Relaxed structures from a DFT study of these cases:
- an O vacancy with 2 N in place of 2 O beside it near the interface of amorphous Al2O3 on amorphous InGaZnO4
- an O vacancy near the interface of amorphous Al2O3 on amorphous InGaZnO4

They can include metastable forms and reference structures, such as a clean host or a free molecule. Learned potentials proposed many of the starting structures, and made any amorphous part.

A periodic cell (Al52Ga20In20N2O155Zn20, charge +2), relaxed in r2SCAN:
269
Lattice="11 0 0 0 11 0 0 0 25.6374" pbc="T T T"
O 0.266 9.935 0.231
O 7.574 9.489 0.256
Ga 8.248 3.731 0.356
In 2.552 3.969 0.517
O 5.657 7.162 0.563
Zn 6.925 0.255 0.712
Zn 3.55 0.567 0.708
Ga 5.682 5.307 1.083
O 8.953 5.32 1.057
In 3.565 7.527 1.075
O 1.395 7.739 1.112
In 9.42 9.118 1.093
O 5.926 3.253 1.196
In 10.945 6.152 1.164
O 3.83 5.397 1.333
O 3.118 2.238 1.641
O 9.064 2.649 1.633
O 3.376 9.816 1.577
Zn 10.966 2.9 1.673
O 0.405 0.981 1.762
Zn 1.497 9.683 1.802
O 0.929 4.477 2.175
O 5.832 0.323 2.36
O 9.687 7.524 2.509
O 8.82 10.586 2.546
Ga 5.846 2.145 2.607
O 6.416 5.587 2.847
Zn 8.464 5.806 2.927
Ga 10.395 0.318 3.144
O 4.375 7.726 3.062
Ga 2.901 2.064 3.438
O 0.447 9.738 3.45
In 4.357 9.914 3.454
Zn 8.899 2.858 3.553
O 1.147 6.726 3.653
O 7.187 2.103 3.877
O 4.641 2.731 3.909
Ga 10.819 7.973 3.906
Zn 5.029 4.738 3.991
Ga 1.385 4.887 3.959
O 3.004 0.402 4.146
O 9.378 4.571 4.223
In 7.452 10.971 4.249
Zn 2.947 7.153 4.262
In 6.099 7.363 4.274
O 1.68 3.03 4.351
O 10.135 1.482 4.539
O 6.093 9.428 4.478
O 3.251 5.224 4.594
Zn 1.672 10.216 4.932
O 7.992 6.946 4.966
O 3.051 8.881 5.084
Ga 5.763 2.47 5.529
O 6.208 4.279 5.543
Zn 0.149 2.929 5.627
O 8.831 10.18 5.625
O 10.746 8.166 5.686
O 0.868 4.918 5.865
In 8.314 5.033 5.922
O 6.632 0.965 6.037
O 5.142 6.835 6.119
In 2.811 4.109 6.397
O 4.176 2.428 6.624
Zn 0.355 6.576 6.649
In 8.745 8.291 6.557
O 0.997 10.832 6.645
In 9.868 0.548 6.755
In 4.023 8.368 6.872
Zn 2.784 0.966 7.005
O 9.722 2.675 7.048
O 1.529 2.591 7.163
O 9.479 6.333 7.291
O 4.242 10.45 7.297
Zn 5.707 5.426 7.381
O 1.891 7.675 7.479
Ga 0.964 9.288 7.674
O 7.458 4.508 7.777
O 7.05 8.841 7.777
In 6.44 10.877 7.758
O 4.007 4.565 8.148
O 10.208 9.094 8.192
O 8.431 0.512 8.363
Ga 4.374 2.703 8.594
In 8.076 2.665 8.584
O 6.064 1.98 8.745
In 0.195 3.103 8.707
Zn 8.657 5.559 8.919
O 4.234 8.345 9.016
O 3.31 1.175 9.066
O 10.959 1.095 9.239
Ga 3.915 10.248 9.176
O 1.99 9.744 9.259
O 5.885 6.087 9.362
Zn 2.315 7.659 9.471
In 6.317 8.128 9.605
O 9.506 3.96 9.657
Ga 10.044 8.079 9.707
Zn 1.614 0.532 9.915
O 1.681 3.909 9.949
O 8.419 7.197 9.935
O 5.674 10.458 9.894
O 0.45 6.97 10.028
Ga 4.43 5.254 10.05
In 9.406 0.275 10.303
O 4.361 3.429 10.484
Zn 6.106 1.348 10.624
O 8.035 1.81 10.7
O 3.106 6.409 10.753
O 9.782 9.371 10.968
Ga 2.72 2.975 11.216
In 0.916 5.36 11.225
O 2.164 1.283 11.604
Zn 8.347 6.754 11.782
O 6.01 8.164 11.809
O 3.518 9.336 11.881
In 8.907 3.158 12.045
Ga 4.237 7.42 11.993
O 10.907 3.434 12.081
O 7.877 4.994 12.193
O 5.08 5.712 12.26
O 10.254 0.362 12.427
O 5.348 1.389 12.372
Zn 4.822 10.593 12.41
O 2.353 4.035 12.74
Ga 10.056 9.422 12.842
Ga 0.92 0.999 12.908
O 8.566 8.144 13.039
Al 6.472 5.161 13.184
O 0.294 5.623 13.204
O 0.584 8.35 13.237
Ga 2.352 9.088 13.316
Ga 6.855 8.62 13.42
O 3.193 7.333 13.509
Al 0.7 3.9 13.635
Zn 3.884 4.737 13.558
Ga 6.256 2.142 13.812
N 8.102 2.428 13.886
O 6.163 10.206 13.949
O 5.607 3.868 14.004
O 1.634 10.685 13.953
O 0.742 2.214 14.214
Al 0.518 6.914 14.305
O 9.596 9.956 14.589
In 9.21 0.956 14.766
N 6.927 6.195 14.76
O 6.226 7.558 14.904
O 3.122 9.197 15.166
O 10.108 7.12 15.305
O 5.35 1.426 15.399
O 4.014 5.753 15.391
Al 3.333 7.458 15.352
O 0.723 4.243 15.524
O 1.742 6.678 15.543
Al 6.103 10.834 15.605
Al 1.918 10.369 15.729
O 3.005 3.347 15.769
Al 8.542 6.454 15.791
Al 9.896 8.84 15.899
Al 1.216 2.473 15.96
Al 2.312 5.005 16.021
Al 5.624 5.579 16.014
O 7.732 0.094 16.239
O 10.371 1.946 16.35
O 2.064 0.98 16.359
Al 4.476 2.631 16.414
O 0.453 9.527 16.433
O 8.341 8.145 16.467
O 8.573 4.869 16.633
O 5.503 9.554 16.689
Al 9.402 3.296 16.843
O 5.582 4.024 16.848
Al 6.697 8.259 17.007
O 3.798 7.596 17.238
O 7.8 2.573 17.295
O 6.484 6.44 17.364
Al 7.13 4.135 17.646
O 2.68 10.116 17.699
Al 7.753 0.904 17.804
O 2.439 5.191 17.787
Al 4.149 9.229 17.805
O 4.141 1.874 17.965
O 1.319 2.64 18.033
Al 2.492 1.001 18.179
Al 0.923 9.507 18.179
Al 2.712 6.815 18.395
O 9.929 3.397 18.535
O 6.307 0.376 18.638
O 1.314 7.819 18.563
O 9.25 0.707 18.73
O 0.813 0.221 18.826
Al 10.761 1.784 18.772
Al 1.258 4.284 18.755
O 6.835 8.484 18.763
O 10.209 9.023 18.753
O 0.055 5.559 18.921
Al 7.172 6.716 19.129
O 8.924 6.673 19.232
O 7.442 4.679 19.279
Al 10.66 7.319 19.295
Al 9.399 4.912 19.401
Al 4.989 1.415 19.517
O 4.522 9.235 19.593
Al 9.423 10.244 19.733
O 3.213 0.79 19.943
Al 6.317 9.899 19.856
O 3.449 6.658 19.984
O 5.928 6.317 20.324
O 5.936 2.732 20.431
O 1.938 4.194 20.405
O 0.404 1.944 20.482
O 7.924 10.214 20.567
Al 0.956 0.196 20.737
Al 6.085 4.557 20.824
Al 4.844 7.694 20.781
O 1.938 9.672 20.777
O 5.478 0.281 20.908
O 0.045 7.359 21.026
Al 3.669 10.308 21.006
O 9.745 4.629 21.075
O 10.389 10.442 21.137
Al 2.955 5.452 21.164
O 6.199 8.719 21.448
Al 1.301 2.965 21.554
O 4.372 4.514 21.669
Al 6.559 1.595 21.828
Al 1.575 8.15 21.782
Al 0.045 5.738 21.941
O 3.598 8.366 21.957
O 1.834 6.308 22.208
Al 7.553 9.592 22.184
O 8.208 2.317 22.266
O 7.134 4.842 22.302
O 1.014 0.465 22.533
O 2.694 2.426 22.536
Al 8.779 4.148 22.48
O 0.516 4.013 22.693
O 3.822 10.889 22.798
Al 10.576 10.259 22.91
O 6.95 0.085 23.021
Al 4.134 3.328 22.964
O 9.037 9.069 23.009
O 5.583 2.344 23.137
O 9.761 5.921 23.175
O 0.728 8.858 23.269
Al 2.461 0.837 23.351
O 4.99 6.506 23.392
Al 4.129 7.979 23.607
Al 6.513 5.79 23.694
Al 9.249 7.462 23.809
Al 5.317 10.861 23.773
Al 8.682 1.708 23.887
O 9.99 0.539 24.191
O 9.297 3.515 24.198
O 7.536 7.181 24.179
O 5.365 9.146 24.247
Al 0.071 3.953 24.372
O 4.063 3.491 24.713
O 2.817 8.074 24.738
O 2.131 0.553 25.006
Al 5.714 2.662 25.046
Al 1.031 8.407 25.016
O 6.642 4.611 25.054
O 7.491 1.953 25.193
O 0.988 5.175 25.218
Al 6.557 8.252 25.212
O 5.185 0.833 25.257
O 10.25 7.688 25.25
O 0.561 2.594 25.368
Al 0.429 0.768 25.541

A periodic cell (Al52Ga20In20N2O155Zn20, charge +2), relaxed in r2SCAN:
269
Lattice="11 0 0 0 11 0 0 0 25.6374" pbc="T T T"
O 0.281 9.915 0.245
Ga 8.278 3.735 0.315
O 7.582 9.482 0.253
In 2.581 3.967 0.517
Zn 6.906 0.239 0.689
Zn 3.559 0.549 0.706
O 5.715 7.179 0.667
Ga 5.701 5.301 1.105
O 8.977 5.303 1.099
In 3.593 7.525 1.091
O 1.405 7.72 1.137
In 9.42 9.101 1.098
O 5.874 3.236 1.19
In 10.96 6.145 1.173
O 3.847 5.397 1.347
O 9.085 2.7 1.647
O 3.363 9.808 1.604
O 3.099 2.217 1.651
Zn 0.002 2.887 1.66
O 0.394 0.966 1.763
Zn 1.485 9.647 1.834
O 0.928 4.478 2.191
O 5.808 0.303 2.344
Ga 5.824 2.122 2.591
O 9.674 7.519 2.55
O 8.825 10.576 2.559
O 6.426 5.565 2.888
Zn 8.469 5.793 2.965
O 4.364 7.717 3.103
Ga 10.402 0.305 3.155
Ga 2.893 2.041 3.449
O 0.437 9.721 3.498
In 4.342 9.905 3.478
Zn 8.877 2.852 3.563
O 1.115 6.723 3.715
O 7.172 2.077 3.858
O 4.636 2.715 3.911
Zn 5.029 4.722 4.011
Ga 1.369 4.878 3.974
Ga 10.782 7.968 3.972
O 2.977 0.384 4.186
O 9.353 4.548 4.274
Zn 2.932 7.136 4.276
In 6.099 7.356 4.314
In 7.466 10.944 4.251
O 1.666 3.014 4.352
O 6.087 9.425 4.487
O 10.107 1.465 4.552
O 3.237 5.204 4.585
O 7.98 6.925 5.048
Zn 1.648 10.197 4.998
O 3.019 8.856 5.122
Ga 5.766 2.44 5.518
Zn 0.131 2.901 5.618
O 6.209 4.252 5.581
O 8.821 10.132 5.66
O 10.715 8.128 5.769
O 0.85 4.883 5.89
O 6.683 0.963 6.039
In 8.309 5.01 5.995
O 5.105 6.824 6.134
In 2.805 4.062 6.375
O 4.169 2.36 6.588
Zn 0.332 6.523 6.717
In 8.74 8.256 6.65
O 0.914 10.764 6.706
In 9.828 0.53 6.768
In 3.951 8.322 6.917
Zn 2.779 0.919 7.017
O 1.518 2.519 7.133
O 9.71 2.656 7.076
O 4.222 10.422 7.317
Zn 5.667 5.388 7.383
O 9.461 6.283 7.401
O 1.822 7.65 7.563
In 6.42 10.867 7.743
O 7.021 8.841 7.764
Ga 0.858 9.247 7.782
O 7.459 4.475 7.856
O 3.985 4.529 8.081
O 8.427 0.459 8.416
O 10.145 8.999 8.433
Ga 4.376 2.712 8.537
In 8.066 2.613 8.6
O 6.048 1.921 8.687
In 0.211 3.052 8.683
Zn 8.595 5.564 9.049
O 4.206 8.337 9.046
O 3.304 1.181 9.084
Ga 3.877 10.242 9.198
O 10.917 1.066 9.313
O 5.909 6.119 9.299
O 1.963 9.751 9.284
Zn 2.27 7.673 9.539
In 6.296 8.169 9.582
O 9.525 3.884 9.718
O 5.654 10.411 9.922
Zn 1.601 0.532 9.957
O 1.548 3.816 10.048
Ga 9.972 8.044 10.012
O 8.312 7.192 10.145
Ga 4.624 5.271 10.273
O 0.451 7.022 10.309
In 9.378 0.258 10.419
O 4.453 3.402 10.41
Zn 6.043 1.422 10.584
O 7.976 1.797 10.726
O 3.113 6.396 10.737
Ga 2.81 2.951 11.166
O 9.822 9.412 11.31
In 1.186 5.414 11.39
O 2.147 1.31 11.621
In 9.22 3.17 11.79
Zn 7.422 6.519 11.828
O 3.422 9.295 11.783
O 5.276 5.887 12.009
Ga 4.216 7.485 11.961
O 5.973 8.386 11.978
O 7.799 4.684 12.079
Zn 5.109 10.27 12.169
O 5.221 1.163 12.261
O 10.15 1.186 12.381
O 2.555 4.17 12.515
O 10.683 4.452 12.609
Ga 0.929 1.099 12.953
Ga 9.896 8.807 13.072
O 8.342 7.729 13.228
Ga 2.353 9.088 13.298
Zn 4.076 4.941 13.374
O 0.618 8.063 13.395
Al 7.217 4.241 13.644
O 3.314 7.389 13.559
Ga 5.975 1.949 13.701
N 7.896 2.472 13.829
O 5.527 3.741 13.796
Ga 6.755 8.489 13.788
O 1.413 10.616 13.884
O 6.327 10.24 14.039
Al 0.541 4.071 14.08
O 0.924 2.384 14.216
O 1.486 5.474 14.405
O 9.551 9.918 14.503
In 9.169 0.994 14.712
Al 0.845 7.036 14.85
N 7.458 5.543 14.905
O 3.228 9.359 15.049
O 5.781 7.652 15.218
O 4.146 5.765 15.315
O 5.284 1.45 15.385
Al 3.773 7.647 15.364
O 10.266 7.218 15.592
Al 1.947 10.411 15.661
Al 6.142 10.921 15.666
O 2.891 3.438 15.8
O 0.106 4.036 15.884
Al 2.537 5.194 15.921
Al 5.814 5.728 15.862
Al 8.681 6.478 15.958
Al 9.829 8.978 16.024
Al 1.199 2.449 16.051
O 2.118 7.108 16.053
O 7.798 0.223 16.227
O 2.154 1.001 16.291
O 10.345 1.744 16.331
O 8.206 8.22 16.321
Al 4.459 2.767 16.363
O 0.461 9.635 16.373
O 5.672 4.091 16.712
Al 9.683 3.391 16.822
O 5.532 9.754 16.797
O 8.806 5.016 16.984
Al 6.528 8.229 16.961
O 7.974 2.724 17.253
O 4.116 7.692 17.324
O 6.627 6.386 17.375
Al 7.203 4.269 17.6
O 2.412 5.209 17.717
O 2.704 10.146 17.658
Al 7.864 1.061 17.789
O 4.206 1.96 17.908
Al 4.202 9.347 17.876
O 1.379 2.581 18.016
Al 2.565 1.049 18.138
Al 0.95 9.567 18.106
Al 2.704 6.905 18.169
O 6.425 0.507 18.646
O 10.163 3.429 18.571
Al 1.169 4.309 18.644
O 1.344 7.932 18.59
O 10.165 9.072 18.584
O 6.78 8.509 18.726
O 9.296 0.772 18.79
Al 10.835 1.767 18.833
O 0.046 5.673 18.846
O 0.862 0.206 18.858
Al 7.186 6.772 19.136
O 7.463 4.705 19.302
Al 9.403 4.987 19.316
O 8.926 6.774 19.292
Al 10.678 7.393 19.266
Al 5.072 1.517 19.46
O 4.541 9.353 19.641
Al 9.453 10.254 19.699
O 3.439 6.714 19.833
Al 6.363 9.958 19.83
O 3.302 0.881 19.872
O 1.896 4.213 20.308
O 5.935 6.37 20.33
O 5.958 2.8 20.44
O 0.455 1.902 20.529
O 7.968 10.19 20.553
Al 4.812 7.742 20.704
Al 0.983 0.166 20.772
Al 6.118 4.613 20.801
O 5.53 0.361 20.885
O 2.071 9.735 20.856
O 9.764 4.677 21.009
Al 2.949 5.49 20.999
O 0.075 7.432 20.999
Al 3.754 10.48 20.96
O 10.442 10.352 21.108
O 6.178 8.766 21.446
Al 1.334 3.013 21.51
O 4.355 4.58 21.623
Al 6.567 1.654 21.827
Al 1.651 8.149 21.771
Al 0.048 5.766 21.875
O 3.604 8.178 21.992
O 1.823 6.267 22.117
Al 7.56 9.597 22.171
O 8.238 2.329 22.258
O 7.167 4.858 22.302
Al 8.828 4.168 22.434
O 2.711 2.438 22.511
O 1.011 0.428 22.573
O 0.492 4.002 22.663
O 3.857 10.904 22.775
Al 4.136 3.396 22.936
Al 10.593 10.221 22.906
O 6.959 0.096 23.019
O 9.042 9.067 23.01
O 5.604 2.423 23.132
O 9.783 5.933 23.139
Al 2.476 0.844 23.341
O 0.745 8.816 23.277
O 5.008 6.405 23.624
Al 4.146 7.885 23.632
Al 6.572 5.757 23.726
Al 9.275 7.461 23.8
Al 5.334 10.811 23.765
Al 8.691 1.701 23.878
O 9.989 0.518 24.196
O 9.311 3.526 24.199
O 7.572 7.162 24.207
O 5.37 9.102 24.25
Al 0.097 3.937 24.35
O 4.057 3.49 24.703
O 2.835 8.052 24.767
O 2.151 0.545 25.001
Al 5.71 2.655 25.031
Al 1.05 8.388 25.024
O 6.699 4.599 25.1
O 5.19 0.817 25.23
O 7.505 1.95 25.199
O 1 5.153 25.226
Al 6.569 8.223 25.226
O 10.259 7.669 25.265
O 0.563 2.574 25.361
Al 0.439 0.745 25.524

A periodic cell (Al52Ga20In20N2O155Zn20, charge +3, net moment 1 μB), relaxed in r2SCAN:
269
Lattice="11 0 0 0 11 0 0 0 25.6374" pbc="T T T"
Ga 8.283 3.731 0.082
O 7.621 9.462 0.223
O 0.337 9.972 0.221
In 2.606 3.992 0.489
O 5.754 7.167 0.612
Zn 3.533 0.599 0.732
Zn 6.834 0.092 0.83
O 9.04 5.234 1.111
Ga 5.718 5.295 1.089
In 3.653 7.561 1.072
O 1.482 7.782 1.143
In 9.467 9.163 1.097
O 5.856 3.229 1.173
O 3.871 5.419 1.325
In 0.066 6.208 1.264
Zn 0.053 2.958 1.589
O 9.091 3.042 1.634
O 3.383 9.862 1.613
O 0.25 1.042 1.69
O 3.044 2.259 1.664
Zn 1.506 9.7 1.825
O 0.942 4.504 2.229
O 5.776 0.332 2.432
O 9.659 7.539 2.533
O 8.761 10.646 2.496
Ga 5.849 2.169 2.608
O 6.432 5.581 2.859
Zn 8.45 5.862 2.988
Ga 10.35 0.347 3.125
O 4.363 7.747 3.084
O 0.388 9.768 3.447
Ga 2.887 2.097 3.471
In 4.293 9.936 3.522
Zn 8.91 2.924 3.603
O 1.068 6.747 3.666
O 7.234 2.106 3.806
O 4.641 2.747 3.909
Zn 4.997 4.774 3.986
Ga 1.342 4.905 4.012
Ga 10.754 8.006 3.966
O 2.929 0.431 4.193
Zn 2.896 7.166 4.225
In 7.408 10.989 4.244
O 9.377 4.63 4.264
In 6.072 7.395 4.306
O 1.667 3.052 4.396
O 10.107 1.518 4.511
O 6.043 9.461 4.528
O 3.213 5.248 4.595
O 7.967 6.972 4.99
Zn 1.588 10.24 4.979
O 2.958 8.888 5.076
O 6.19 4.304 5.532
Ga 5.711 2.509 5.553
O 8.8 10.172 5.59
Zn 0.14 2.916 5.651
O 10.694 8.184 5.752
O 0.833 4.935 5.913
O 6.649 1.033 6.025
In 8.286 5.061 5.96
O 5.077 6.86 6.113
In 2.779 4.133 6.42
O 4.129 2.429 6.601
In 8.698 8.311 6.614
In 9.783 0.561 6.727
Zn 0.288 6.572 6.723
O 0.866 10.816 6.685
In 3.905 8.353 6.876
Zn 2.748 0.96 6.993
O 9.704 2.665 7.05
O 1.503 2.566 7.16
O 4.185 10.447 7.27
Zn 5.652 5.435 7.357
O 9.405 6.348 7.359
O 1.796 7.694 7.514
O 6.989 8.881 7.739
Ga 0.815 9.28 7.742
In 6.364 10.902 7.718
O 7.418 4.494 7.792
O 3.997 4.572 8.123
O 8.385 0.489 8.374
O 10.086 9.069 8.37
In 8.029 2.635 8.531
Ga 4.314 2.732 8.578
O 6.004 1.964 8.682
In 0.213 3.107 8.716
O 3.264 1.181 9.041
Zn 8.523 5.602 8.985
O 4.163 8.359 9.01
O 1.914 9.782 9.24
Ga 3.832 10.263 9.157
O 5.889 6.143 9.27
O 10.853 1.166 9.424
Zn 2.237 7.702 9.5
O 9.466 3.937 9.603
In 6.257 8.194 9.557
Zn 1.561 0.551 9.929
O 1.684 3.969 9.909
Ga 9.899 8.062 9.921
O 5.614 10.435 9.875
O 0.388 7.051 10.134
O 8.257 7.189 10.111
Ga 4.549 5.275 10.168
In 9.286 0.239 10.379
O 4.378 3.409 10.459
Zn 5.975 1.45 10.572
O 7.92 1.81 10.703
O 3.067 6.394 10.699
Ga 2.693 3.026 11.208
O 9.697 9.399 11.224
In 1.06 5.479 11.295
O 2.097 1.342 11.58
In 9.247 3.129 11.621
O 3.346 9.289 11.746
Zn 7.374 6.449 11.775
O 5.285 5.88 11.936
Ga 4.167 7.481 11.893
O 5.895 8.403 11.93
O 0.12 3.587 12.071
O 7.938 4.644 12.146
Zn 5.035 10.244 12.114
O 5.149 1.122 12.235
O 9.998 1.01 12.498
O 2.536 4.175 12.688
Ga 0.837 1.094 12.877
Ga 9.788 8.835 12.99
O 8.262 7.704 13.174
Zn 4.15 4.982 13.344
O 0.447 5.681 13.301
O 0.539 8.251 13.326
Ga 2.28 9.093 13.269
O 3.267 7.335 13.472
Al 7.212 4.176 13.637
Ga 5.84 1.881 13.699
O 5.529 3.696 13.741
Al 0.914 3.997 13.655
Ga 6.666 8.437 13.748
N 7.764 2.352 13.926
O 1.433 10.67 13.862
O 6.29 10.192 14.035
O 1.021 2.316 14.168
Al 0.65 6.888 14.498
O 9.483 9.877 14.479
In 9.216 0.949 14.646
N 7.391 5.519 14.885
O 3.076 9.247 15.077
O 5.751 7.59 15.224
O 4.097 5.687 15.288
Al 3.597 7.522 15.291
O 5.307 1.381 15.427
O 0.877 4.336 15.522
O 10.224 7.179 15.477
O 1.956 6.765 15.639
Al 1.849 10.409 15.619
Al 6.18 10.85 15.663
Al 1.308 2.534 15.929
O 3.058 3.318 15.852
Al 5.755 5.723 15.855
Al 8.683 6.422 15.877
Al 9.831 8.905 15.933
Al 2.495 5.032 16.001
O 10.337 2.078 16.116
O 7.827 0.193 16.234
O 8.225 8.15 16.332
O 2.019 0.97 16.355
Al 4.553 2.682 16.446
O 0.39 9.636 16.406
O 5.658 4.08 16.721
O 5.541 9.683 16.797
O 8.795 4.923 16.867
Al 6.56 8.179 16.944
Al 9.446 3.28 16.971
O 7.799 2.662 17.323
O 3.952 7.642 17.254
O 6.619 6.319 17.396
Al 7.149 4.301 17.623
O 2.687 10.117 17.708
Al 7.815 0.981 17.818
O 2.549 5.2 17.788
Al 4.177 9.291 17.834
O 4.181 1.869 17.966
O 1.321 2.629 18.05
Al 0.946 9.516 18.126
Al 2.52 0.985 18.153
Al 2.785 6.849 18.329
O 1.356 7.825 18.507
O 6.394 0.419 18.68
O 9.319 0.719 18.727
O 9.953 3.32 18.658
Al 1.363 4.296 18.728
O 6.83 8.452 18.719
O 10.233 9.003 18.702
O 0.853 0.206 18.878
Al 10.837 1.778 18.905
O 0.108 5.515 18.94
Al 7.241 6.731 19.141
O 7.476 4.666 19.33
O 8.988 6.672 19.269
Al 10.729 7.299 19.271
Al 9.441 4.898 19.435
Al 5.019 1.407 19.503
O 4.578 9.275 19.616
Al 9.494 10.233 19.707
Al 6.388 9.893 19.825
O 3.282 0.768 19.947
O 3.512 6.688 19.939
O 5.989 6.336 20.343
O 5.929 2.742 20.423
O 2.044 4.181 20.375
O 7.996 10.173 20.549
O 0.486 1.915 20.575
Al 4.895 7.713 20.737
Al 1.026 0.158 20.775
Al 6.136 4.572 20.785
O 2.014 9.651 20.817
O 5.558 0.277 20.945
O 0.134 7.348 20.997
Al 3.729 10.297 21.024
Al 3.04 5.465 21.114
O 10.448 10.405 21.13
O 9.745 4.656 21.152
O 6.259 8.716 21.443
Al 1.411 2.99 21.553
O 4.439 4.531 21.678
Al 6.528 1.617 21.753
Al 1.648 8.121 21.784
Al 0.147 5.743 21.942
O 3.687 8.342 21.964
O 8.21 2.171 22.228
O 1.946 6.312 22.18
Al 7.637 9.528 22.156
O 7.171 4.754 22.294
Al 8.745 3.908 22.396
O 2.779 2.384 22.508
O 1.07 0.381 22.583
O 0.649 4.048 22.674
O 3.881 10.865 22.83
Al 4.192 3.319 22.947
Al 10.642 10.198 22.9
O 9.106 9.023 23
O 7.096 0.038 23.115
O 5.617 2.274 23.148
O 10.157 6.018 23.349
O 0.771 8.794 23.29
Al 2.514 0.829 23.362
O 5.082 6.484 23.488
Al 4.197 7.949 23.607
Al 6.607 5.751 23.671
Al 8.426 1.255 23.785
Al 5.375 10.826 23.79
Al 9.393 7.463 23.854
O 9.284 3.697 24.108
O 9.956 0.446 24.156
O 7.665 7.112 24.179
O 5.453 9.112 24.231
Al 0.045 4.151 24.309
O 4.104 3.458 24.699
O 2.896 8.1 24.753
O 2.143 0.666 25.024
Al 1.102 8.418 25.04
Al 5.718 2.598 25.068
O 6.686 4.615 25.071
O 7.535 1.944 25.176
Al 6.639 8.188 25.176
O 5.227 0.776 25.294
O 0.449 2.668 25.282
O 1.065 5.211 25.29
O 10.29 7.719 25.365
Al 0.398 0.828 25.466
